Relaxed structures from a DFT study of SiH2(NHtBu)2 adsorbed on amorphous SiO2 with 4.1 Si-CH3 per nm²

They can include metastable forms and reference structures, such as a clean host or a free molecule. Learned potentials proposed many of the starting structures, and made any amorphous part.

A slab (C14H46N2O54Si30), relaxed in r2SCAN+rVV10 with the first 34 atoms held:
146
Lattice="12.0481 0 0 -0.1842 12.0409 0 0 0 35" pbc="T T F"
H 6.495 8.504 5
H 1.397 2.37 5.221
H 5.891 4.253 5.189
H 11.44 11.547 5.236
O 0.269 11.591 5.618
O 0.771 2.226 5.933
O 8.161 3.645 6.092
H 10.633 4.226 6.212
Si 6.606 3.958 6.436
Si 6.571 8.685 6.449
Si 0.771 0.764 6.654
O 7.192 10.182 6.744
H 2.94 4.14 6.884
Si 9.444 3.98 7.027
O 5.941 2.668 7.147
O 7.549 7.546 7.092
O 5.076 8.57 7.086
O 2.237 0.405 7.21
O 6.488 5.182 7.481
O 9.145 0.083 7.704
O 11.695 0.874 7.784
O 9.067 5.368 7.81
O 3.884 10.753 7.875
O 9.703 2.679 7.951
Si 7.654 6.183 7.968
Si 7.948 10.878 8
Si 3.326 0.06 8.346
Si 10.2 1.178 8.301
Si 4.285 9.267 8.312
O 8.806 9.659 8.647
O 2.967 8.441 8.835
O 6.863 11.426 9.101
O 5.329 9.28 9.562
O 2.308 11.819 9.685
Si 2.994 4.307 8.336
O 2.983 5.9 8.488
O 4.47 1.165 8.661
Si 5.357 2.52 8.669
O 4.364 3.745 8.984
O 1.775 3.628 9.168
O 7.322 6.462 9.522
Si 2.843 7.034 9.601
O 6.51 2.632 9.824
O 10.338 1.089 9.901
Si 9.228 9.485 10.2
O 1.418 6.82 10.352
O 10.713 10.04 10.416
O 11.711 3.276 10.593
O 4.142 7.034 10.589
Si 1.282 3.344 10.688
O 9.044 7.974 10.713
Si 7.11 11.454 10.711
O 9.021 3.139 10.837
Si 10.446 2.331 10.94
Si 4.981 8.401 10.918
O 7.927 0.841 11.047
Si 7.573 2.406 11.032
Si 7.703 7.09 10.956
Si 2.034 0.328 11.129
O 8.215 10.36 11.093
O 1.98 1.96 11.212
O 0.351 11.855 11.351
O 6.424 7.961 11.513
O 1.669 4.598 11.678
Si 11.483 10.592 11.722
Si 1.179 6.155 11.822
O 5.897 11.222 11.754
O 3.975 9.259 11.851
O 8.061 5.976 12.047
O 0.372 9.344 12.14
O 2.813 11.687 12.246
O 10.753 1.754 12.407
O 11.74 6.183 12.483
O 7.062 2.701 12.554
O 1.966 7.207 12.804
O 10.444 11.156 12.848
Si 3.388 10.325 12.928
H 8.899 3.482 13.297
H 10.412 4.302 13.258
Si 1.175 8.56 13.308
Si 6.006 11.179 13.416
Si 10.336 0.612 13.48
Si 8.569 5.869 13.602
H 7.093 9.052 13.685
H 8.316 10.309 13.73
O 8.766 0.891 13.786
C 9.459 4.262 13.785
Si 7.391 1.772 13.896
H 3.337 3.059 13.914
O 9.711 7.013 13.938
O 2.259 9.613 13.853
O 6.227 0.659 13.952
Si 11.299 6.691 14.012
C 7.309 10.057 14.05
O 4.568 10.66 13.952
H 1.663 2.643 14.285
H 6.279 5.505 14.378
O 0.054 8.081 14.364
C 2.524 3.224 14.628
H 2.265 4.283 14.6
H 6.755 7.183 14.576
C 7.103 6.154 14.683
H 0.334 0.645 14.824
H 9.645 3.992 14.821
C 11.317 0.787 15.021
H 11.881 4.477 15.027
H 3.925 7.988 15.096
H 7.27 10.04 15.142
H 2.859 6.58 15.246
H 4.223 1.192 15.325
C 11.812 5.514 15.345
H 7.119 3.751 15.406
H 11.181 1.779 15.456
C 7.333 2.69 15.495
H 4.589 6.409 15.521
H 2.576 0.693 15.71
H 0.744 5.816 15.719
H 7.309 5.985 15.742
C 3.738 7.074 15.662
H 11.015 0.044 15.762
H 4.856 3.602 15.8
C 3.397 1.346 16.022
H 8.283 2.589 16.022
C 2.959 2.814 16.038
H 6.562 2.238 16.122
H 11.119 5.568 16.189
N 4.087 3.658 16.45
H 0.962 2.387 16.732
H 2.378 9.187 16.761
H 1.401 7.724 16.948
H 3.722 1.035 17.018
C 1.817 2.993 17.033
H 1.504 4.037 17.092
C 3.537 7.396 17.138
H 4.877 9.112 17.118
C 2.284 8.251 17.314
H 5.668 7.58 17.53
H 5.777 5.002 17.664
C 4.757 8.169 17.658
Si 4.319 4.706 17.781
N 3.356 6.132 17.875
H 2.122 2.668 18.03
H 2.128 8.493 18.369
H 4.643 8.394 18.721
H 2.939 6.287 18.783
H 4.025 4.049 19.081

A slab (C14H46N2O54Si30), relaxed in r2SCAN+rVV10 with the first 34 atoms held:
146
Lattice="12.0481 0 0 -0.1842 12.0409 0 0 0 35" pbc="T T F"
H 6.495 8.504 5
H 1.397 2.37 5.221
H 5.891 4.253 5.189
H 11.44 11.547 5.236
O 0.269 11.591 5.618
O 0.771 2.226 5.933
O 8.161 3.645 6.092
H 10.633 4.226 6.212
Si 6.606 3.958 6.436
Si 6.571 8.685 6.449
Si 0.771 0.764 6.654
O 7.192 10.182 6.744
H 2.94 4.14 6.884
Si 9.444 3.98 7.027
O 5.941 2.668 7.147
O 7.549 7.546 7.092
O 5.076 8.57 7.086
O 2.237 0.405 7.21
O 6.488 5.182 7.481
O 9.145 0.083 7.704
O 11.695 0.874 7.784
O 9.067 5.368 7.81
O 3.884 10.753 7.875
O 9.703 2.679 7.951
Si 7.654 6.183 7.968
Si 7.948 10.878 8
Si 3.326 0.06 8.346
Si 10.2 1.178 8.301
Si 4.285 9.267 8.312
O 8.806 9.659 8.647
O 2.967 8.441 8.835
O 6.863 11.426 9.101
O 5.329 9.28 9.562
O 2.308 11.819 9.685
Si 2.993 4.306 8.335
O 2.984 5.9 8.477
O 4.468 1.165 8.659
Si 5.354 2.52 8.665
O 4.362 3.745 8.984
O 1.775 3.633 9.173
O 7.335 6.454 9.529
Si 2.849 7.03 9.594
O 6.513 2.627 9.809
O 10.332 1.086 9.902
Si 9.227 9.487 10.203
O 1.423 6.818 10.342
O 10.708 10.05 10.434
O 11.709 3.269 10.591
O 4.151 7.024 10.578
Si 1.279 3.342 10.69
O 9.046 7.977 10.717
Si 7.105 11.453 10.71
O 9.016 3.141 10.82
Si 10.437 2.331 10.937
Si 4.984 8.394 10.912
Si 7.567 2.411 11.024
Si 7.709 7.088 10.966
Si 2.028 0.325 11.13
O 7.911 0.841 11.067
O 8.212 10.361 11.092
O 1.978 1.959 11.215
O 0.342 11.861 11.363
O 6.425 7.959 11.512
O 1.656 4.598 11.685
Si 11.456 10.615 11.748
O 5.885 11.199 11.739
Si 1.173 6.16 11.81
O 3.961 9.244 11.835
O 8.07 5.997 12.08
O 0.336 9.365 12.192
O 2.804 11.673 12.243
O 10.727 1.769 12.411
O 11.724 6.209 12.447
O 7.045 2.733 12.531
O 1.957 7.208 12.8
Si 3.384 10.309 12.913
O 10.407 11.194 12.859
H 10.393 4.314 13.186
H 8.914 3.446 13.313
Si 1.163 8.555 13.322
Si 6.005 11.181 13.4
Si 10.3 0.649 13.505
Si 8.569 5.848 13.636
H 7.112 9.071 13.707
H 8.323 10.342 13.744
O 8.737 0.966 13.838
C 9.473 4.244 13.767
O 6.187 0.672 13.895
Si 7.329 1.808 13.884
O 2.27 9.592 13.857
O 4.572 10.637 13.934
Si 11.33 6.653 14.009
O 9.737 6.956 14.011
C 7.316 10.084 14.058
O 0.065 8.05 14.389
H 6.286 5.469 14.455
H 6.765 7.154 14.647
C 7.113 6.122 14.737
H 0.317 0.658 14.821
H 9.734 3.973 14.789
H -0.06 4.394 14.86
C 11.304 0.807 15.033
H 7.261 10.087 15.15
C -0.068 5.419 15.229
H 2.523 1.582 15.342
C 7.09 2.744 15.445
H 6.107 3.219 15.425
H 11.183 1.792 15.488
H 0.961 5.703 15.466
H 3.375 7.704 15.536
H 4.136 0.901 15.552
H 7.831 3.501 15.676
H 11.009 0.057 15.769
H 7.351 5.947 15.788
H 2.527 11.916 15.787
C 3.114 0.881 15.936
H 4.296 9.832 15.928
H 11.415 5.445 16.163
H 7.078 2.009 16.255
H 1.681 9.454 16.38
H 4.648 7.137 16.627
C 3.613 7.483 16.58
H 5.812 11.767 16.72
H 2.959 6.674 16.915
N 4.323 9.774 16.939
H 3.023 3.418 16.998
H 4.645 2.741 17.255
C 3.057 1.275 17.411
H 0.994 1.962 17.371
C 1.96 9.178 17.398
C 3.426 8.727 17.45
C 3.604 2.697 17.58
H 1.18 0.239 17.739
H 1.288 8.382 17.732
Si 4.847 11.211 17.709
C 1.608 1.229 17.9
H 1.815 10.048 18.041
N 3.867 0.337 18.2
H 3.566 2.999 18.63
C 3.803 8.398 18.892
H 1.557 1.454 18.969
H 4.851 8.099 18.959
H 5.536 10.902 18.987
H 3.854 0.561 19.185
H 3.18 7.583 19.266
H 3.651 9.259 19.547

A slab (C14H46N2O54Si30), relaxed in r2SCAN+rVV10 with the first 34 atoms held:
146
Lattice="12.0481 0 0 -0.1842 12.0409 0 0 0 35" pbc="T T F"
H 6.495 8.504 5
H 1.397 2.37 5.221
H 5.891 4.253 5.189
H 11.44 11.547 5.236
O 0.269 11.591 5.618
O 0.771 2.226 5.933
O 8.161 3.645 6.092
H 10.633 4.226 6.212
Si 6.606 3.958 6.436
Si 6.571 8.685 6.449
Si 0.771 0.764 6.654
O 7.192 10.182 6.744
H 2.94 4.14 6.884
Si 9.444 3.98 7.027
O 5.941 2.668 7.147
O 7.549 7.546 7.092
O 5.076 8.57 7.086
O 2.237 0.405 7.21
O 6.488 5.182 7.481
O 9.145 0.083 7.704
O 11.695 0.874 7.784
O 9.067 5.368 7.81
O 3.884 10.753 7.875
O 9.703 2.679 7.951
Si 7.654 6.183 7.968
Si 7.948 10.878 8
Si 3.326 0.06 8.346
Si 10.2 1.178 8.301
Si 4.285 9.267 8.312
O 8.806 9.659 8.647
O 2.967 8.441 8.835
O 6.863 11.426 9.101
O 5.329 9.28 9.562
O 2.308 11.819 9.685
Si 2.986 4.305 8.337
O 2.952 5.896 8.507
O 4.469 1.167 8.662
Si 5.356 2.523 8.669
O 4.359 3.748 8.983
O 1.765 3.614 9.156
O 7.323 6.458 9.524
Si 2.829 7.04 9.612
O 6.512 2.637 9.821
O 10.343 1.089 9.902
Si 9.228 9.481 10.201
O 1.406 6.853 10.378
O 10.717 10.028 10.417
O 11.711 3.271 10.607
O 4.135 7.034 10.591
Si 1.281 3.346 10.681
O 9.04 7.971 10.715
Si 7.115 11.456 10.709
O 9.03 3.139 10.838
Si 4.979 8.399 10.914
O 7.932 0.843 11.04
Si 10.449 2.322 10.954
Si 7.579 2.409 11.027
Si 7.698 7.088 10.961
Si 2.027 0.332 11.123
O 8.216 10.36 11.092
O 1.985 1.964 11.203
O 0.341 11.866 11.341
O 6.42 7.963 11.513
O 1.671 4.614 11.652
Si 11.482 10.597 11.718
Si 1.175 6.164 11.841
O 3.97 9.263 11.84
O 5.899 11.229 11.751
O 8.046 5.983 12.065
O 0.395 9.363 12.137
O 2.803 11.689 12.242
O 10.751 1.749 12.425
O 7.074 2.706 12.546
O 11.75 6.169 12.538
O 1.969 7.208 12.83
O 10.435 11.155 12.838
Si 3.388 10.328 12.914
H 4.052 2.641 13.019
H 8.896 3.521 13.28
H 10.418 4.325 13.344
H 3.762 4.365 13.288
Si 1.181 8.574 13.312
Si 6.01 11.192 13.411
Si 10.325 0.603 13.496
Si 8.552 5.894 13.624
H 7.092 9.067 13.694
H 8.317 10.321 13.731
O 8.752 0.899 13.786
C 4.111 3.444 13.758
C 9.437 4.282 13.818
O 6.215 0.674 13.946
Si 7.384 1.79 13.899
H 1.684 2.189 13.86
O 9.698 7.043 13.933
O 2.279 9.61 13.862
O 4.567 10.675 13.936
H 5.157 3.58 14.03
Si 11.285 6.726 14.046
H 1.443 3.919 14.137
C 7.31 10.074 14.052
O 0.046 8.122 14.362
H 6.254 5.567 14.466
C 1.805 2.994 14.587
H 6.764 7.243 14.604
C 7.098 6.21 14.722
H 0.269 0.492 14.946
H 9.563 3.98 14.855
H 4.433 1.37 14.972
C 3.276 3.114 14.989
C 11.252 0.687 15.078
H 7.269 10.068 15.145
H 7.258 3.791 15.395
H 11.563 4.591 15.37
N 3.747 1.839 15.547
C 7.286 2.711 15.493
H 1.193 2.768 15.46
C 11.759 5.652 15.472
H 11.142 1.657 15.564
H 3.127 5.198 15.602
H 0.776 5.782 15.671
H 7.339 6.066 15.778
H 3.344 11.195 15.832
H 10.675 11.965 15.755
H 6.375 2.397 16.008
C 3.438 4.236 16.021
H 8.138 2.449 16.124
H 4.482 4.319 16.332
H 3.795 8.905 16.251
H 11.225 6.022 16.352
H 1.39 9.67 16.56
N 3.397 11.481 16.802
H 2.831 4.042 16.91
Si 3.336 1.119 17.045
C 3.985 9.177 17.293
H 1.942 1.551 17.39
H 5.04 9.44 17.389
C 1.627 9.956 17.587
C 3.104 10.36 17.7
H 3.78 8.304 17.917
H 0.983 10.794 17.864
H 4.164 1.563 18.204
H 1.394 9.111 18.241
C 3.418 10.768 19.136
H 4.461 11.073 19.233
H 2.787 11.602 19.457
H 3.232 9.933 19.813
